Relaxed surfaces of FeMnGe (P-62m)

Miller indices refer to the conventional cell with roughly a = 6.6 Å, c = 3.2 Å. A slab's termination, or an adsorbate's site, needn't be the most stable one. Unless it was free, the lattice is the bulk crystal's, which may come from another functional.

A (11-21) slab (15 Fe, 15 Ge and 15 Mn atoms, net moment 85.1 μB), relaxed in r2SCAN with the first 15 atoms held:
45
Lattice="7.2853 0 0 -1.5779 7.1124 0 0 0 24.5328" pbc="T T F"
Mn 3.211 0.479 10.302
Mn -0.228 3.239 10.302
Ge 5.707 1.06 10.558
Ge -0.201 5.802 10.558
Ge 3.441 4.288 11.697
Fe 1.955 2.437 11.788
Mn 0.257 0.32 12.207
Fe 5.725 4.683 12.221
Fe 3.332 6.603 12.221
Mn 4.588 2.194 12.581
Mn 1.149 4.954 12.581
Ge 2.753 0.405 12.836
Ge -0.201 2.775 12.836
Ge 4.818 6.004 13.975
Fe 3.332 4.152 14.066
Ge 0.63 0.785 6.802
Fe 4.948 6.166 7.392
Fe 2.786 1.411 7.652
Fe 0.774 3.025 7.652
Mn 3.276 4.082 7.737
Ge 5.817 4.025 7.909
Ge 2.67 6.55 7.909
Mn 5.774 1.525 8.097
Mn 0.238 5.968 8.097
Fe 0.637 0.794 9.404
Ge 2.151 2.681 9.533
Fe 4.466 3.01 9.887
Fe 1.971 5.012 9.887
Mn 4.61 5.745 9.855
Mn 1.727 2.152 14.38
Fe 6.513 1.168 14.76
Mn 5.927 3.925 14.827
Fe -0.27 6.611 14.76
Mn 2.548 6.637 14.827
Ge 4.166 2.079 15.099
Ge 1.127 4.517 15.099
Fe 2.537 0.803 16.439
Fe 0.234 2.651 16.439
Fe 4.581 5.709 16.401
Mn 2.959 3.687 16.698
Ge 0.298 0.371 17.136
Mn 5.272 1.158 17.15
Mn -0.011 5.398 17.15
Ge 5.467 3.666 17.425
Ge 2.395 6.131 17.425

A (10-11) slab (24 Fe, 24 Ge and 24 Mn atoms, net moment 137.1 μB), relaxed in r2SCAN:
72
Lattice="6.5611 0 0 0 13.0099 0 0 0 25.3447" pbc="T T F"
Mn 1.291 2.819 7.55
Fe 1.558 0.029 7.706
Ge 6.072 1.17 7.704
Mn 4.618 9.368 7.672
Ge 3.309 11.395 7.893
Ge 0.006 4.922 7.95
Ge 3.399 7.332 8.113
Fe 5.707 11.863 8.265
Fe 2.303 5.309 8.366
Mn 0.696 7.33 8.511
Mn 3.839 0.839 8.551
Ge 0.146 9.739 8.801
Ge 3.311 3.262 8.894
Fe 5.657 3.004 9.176
Fe 2.488 9.353 9.179
Mn 4.669 5.422 9.559
Fe 1.585 1.409 9.704
Mn 1.443 11.69 9.718
Fe 5.019 8.072 9.905
Fe 5.804 0.192 10.275
Mn 1.207 4.182 10.275
Mn 4.552 10.719 10.253
Fe 2.479 6.717 10.403
Ge 0.055 6.423 10.824
Ge 3.359 12.915 10.848
Mn 3.99 2.336 11.27
Ge 6.535 2.259 11.281
Mn 0.729 8.849 11.252
Ge 3.283 8.794 11.361
Ge 3.275 4.757 11.705
Ge 6.557 11.271 11.755
Fe 5.662 4.415 11.865
Fe 2.405 10.935 11.95
Mn 1.319 0.374 12.324
Mn 4.599 6.876 12.353
Fe 1.775 3.06 12.635
Fe 5.055 9.611 12.71
Mn 1.319 5.796 12.992
Mn 4.599 12.298 13.021
Fe 5.685 1.736 13.395
Fe 2.382 8.257 13.48
Ge 3.276 1.401 13.59
Ge 6.556 7.914 13.64
Ge 0.002 3.877 13.984
Mn 4.01 3.822 14.093
Mn 0.71 10.336 14.074
Ge 3.254 10.413 14.064
Ge 3.335 6.249 14.521
Ge 0.079 12.767 14.497
Fe 5.759 5.955 14.942
Mn 1.271 1.953 15.091
Mn 4.487 8.49 15.069
Fe 2.524 12.48 15.069
Fe 1.738 4.599 15.44
Mn 4.723 0.982 15.627
Fe 4.866 11.263 15.641
Mn 1.388 7.249 15.785
Fe 5.768 3.319 16.165
Fe 2.377 9.668 16.169
Ge 3.427 2.933 16.544
Ge 0.031 9.41 16.451
Mn 3.976 5.342 16.834
Mn 0.558 11.832 16.794
Fe 5.583 7.363 16.979
Fe 2.427 0.808 17.079
Ge 0.119 5.34 17.231
Ge 3.287 7.749 17.394
Ge 0.028 1.277 17.452
Ge 2.792 11.502 17.641
Fe 4.838 12.643 17.639
Mn 1.337 3.303 17.672
Mn 4.571 9.853 17.795

A (30-32) slab (27 Fe, 27 Ge and 27 Mn atoms, net moment 154.2 μB), relaxed in r2SCAN:
81
Lattice="6.5611 0 0 0 14.8121 0 0 0 24.4602" pbc="T T F"
Ge 0.151 1.134 7.041
Mn 4.563 11.344 7.244
Ge 3.291 3.596 7.27
Ge 3.289 13.496 7.271
Mn 4.036 1.201 7.399
Fe 5.709 3.247 7.626
Fe 5.597 13.929 7.593
Mn 4.58 5.751 7.719
Ge 2.804 9.714 7.667
Fe 4.807 8.513 7.851
Ge 0.151 6.984 8.274
Mn 1.326 4.74 8.441
Fe 1.773 2.13 8.525
Ge 0.037 11.965 8.477
Fe 2.538 7.487 8.597
Mn 0.581 9.513 8.599
Mn 1.356 14.239 8.728
Fe 2.384 11.783 8.822
Fe 5.729 0.821 9.385
Fe 4.865 10.292 9.572
Mn 4.501 13.119 9.684
Ge 3.298 0.608 9.779
Ge 0.02 3.04 9.82
Ge 3.269 5.523 9.85
Mn 3.984 3.051 9.867
Fe 5.722 5.229 9.989
Mn 4.767 7.588 10.081
Fe 2.53 9.18 10.343
Mn 1.193 6.801 10.76
Fe 1.804 4.027 11.048
Ge 0.045 9.055 11.011
Ge 3.262 11.388 11.043
Mn 0.719 11.485 11.009
Ge 0.002 13.931 10.978
Mn 1.27 1.32 11.229
Fe 2.395 13.628 11.201
Mn 4.593 0.394 12.017
Fe 5.699 2.873 11.985
Ge 0.016 5.078 12.23
Mn 4.028 5.078 12.23
Ge 3.268 7.575 12.15
Fe 5.027 12.484 12.23
Ge 3.268 2.58 12.31
Mn 4.593 9.762 12.443
Fe 5.699 7.283 12.475
Mn 1.27 8.835 13.231
Fe 2.395 11.34 13.26
Ge 0.045 1.101 13.449
Fe 1.804 6.128 13.412
Ge 3.262 13.58 13.418
Ge 0.002 11.037 13.483
Mn 0.719 13.483 13.451
Mn 1.193 3.354 13.7
Fe 2.53 0.976 14.118
Mn 4.767 2.568 14.379
Fe 5.722 4.927 14.471
Ge 3.269 4.633 14.61
Ge 0.02 7.116 14.64
Mn 3.984 7.104 14.594
Ge 3.298 9.548 14.681
Mn 4.501 11.849 14.776
Fe 4.865 14.676 14.888
Fe 5.729 9.335 15.076
Fe 2.384 13.185 15.638
Mn 1.356 10.728 15.732
Mn 0.581 0.643 15.861
Fe 2.538 2.668 15.864
Fe 1.773 8.025 15.936
Mn 1.326 5.415 16.019
Ge 0.037 13.003 15.983
Ge 0.151 3.172 16.187
Fe 4.807 1.643 16.609
Mn 4.58 4.405 16.741
Ge 2.804 0.442 16.794
Fe 5.709 6.909 16.834
Fe 5.597 11.038 16.867
Mn 4.036 8.955 17.061
Ge 3.291 6.56 17.19
Ge 3.289 11.471 17.189
Mn 4.563 13.624 17.216
Ge 0.151 9.022 17.419

A (20-21) slab (30 Fe, 30 Ge and 30 Mn atoms, net moment 171.5 μB), relaxed in r2SCAN:
90
Lattice="6.5611 0 0 0 17.0176 0 0 0 24.8537" pbc="T T F"
Ge 6.257 1.36 7.119
Fe 1.532 16.98 7.423
Ge 0.039 11.917 7.708
Mn 1.375 14.154 7.744
Ge 3.165 3.514 7.896
Ge 3.387 9.431 7.861
Mn 3.912 1.105 8.032
Ge 3.465 15.568 8.048
Mn 4.466 5.678 8.051
Fe 2.401 11.619 8.164
Mn 0.757 9.504 8.256
Fe 5.861 16.139 8.259
Fe 5.545 3.245 8.37
Ge 0.013 6.98 8.372
Fe 2.362 7.406 8.466
Mn 4.595 13.35 8.605
Fe 1.473 2.007 8.876
Mn 1.234 4.787 8.948
Fe 4.982 10.764 9.105
Fe 5.899 1.022 9.746
Mn 4.562 8.135 9.732
Ge 0.005 14.384 9.822
Mn 1.555 16.452 9.788
Fe 2.452 14.108 10.068
Ge 3.221 5.868 10.166
Fe 2.416 9.745 10.239
Fe 5.687 5.511 10.332
Mn 0.719 11.947 10.347
Ge 3.322 11.941 10.329
Ge 3.342 1.063 10.533
Ge 0.029 3.206 10.541
Mn 4.005 3.472 10.498
Mn 4.513 15.782 10.545
Ge 6.494 9.549 10.612
Mn 1.176 7.319 10.762
Fe 5.09 13.167 11.306
Fe 1.69 4.631 11.6
Ge 0.057 16.808 11.849
Ge 3.249 8.317 12.017
Mn 4.529 10.524 12.031
Mn 1.514 1.938 12.181
Fe 2.465 16.515 12.185
Ge 3.27 14.319 12.303
Mn 0.714 14.35 12.281
Fe 5.65 8.132 12.372
Fe 2.369 12.162 12.482
Mn 3.994 5.945 12.572
Ge 6.551 5.976 12.551
Mn 4.794 1.339 12.673
Fe 5.746 3.78 12.669
Mn 1.249 9.771 12.822
Ge 6.529 11.977 12.836
Ge 3.338 3.487 13.005
Fe 4.97 15.664 13.253
Fe 1.81 7.128 13.548
Mn 4.457 12.976 14.092
Ge 3.213 10.746 14.241
Ge 3.309 0.071 14.313
Ge 0.061 2.214 14.321
Mn 1.232 4.513 14.308
Mn 0.725 16.823 14.355
Mn 4 8.348 14.507
Ge 0.041 8.353 14.525
Fe 2.407 14.784 14.522
Fe 5.696 10.55 14.614
Ge 6.502 14.427 14.687
Fe 5.733 6.187 14.786
Ge 3.286 5.911 15.031
Fe 2.619 2.255 15.108
Mn 4.835 3.843 15.065
Mn 1.282 12.16 15.122
Fe 1.701 9.531 15.748
Mn 4.515 15.508 15.906
Fe 4.753 1.27 15.977
Mn 1.314 6.945 16.248
Fe 5.643 12.889 16.388
Fe 2.264 0.032 16.484
Ge 3.294 13.315 16.482
Fe 2.581 4.156 16.595
Mn 4.038 10.791 16.598
Fe 5.682 8.676 16.69
Mn 0.631 2.173 16.822
Ge 0.185 4.727 16.806
Mn 1.186 14.617 16.802
Ge 0.107 10.864 16.993
Ge 6.446 16.78 16.958
Mn 4.656 6.141 17.109
Ge 3.319 8.378 17.146
Fe 4.812 3.315 17.431
Ge 2.977 1.917 17.735
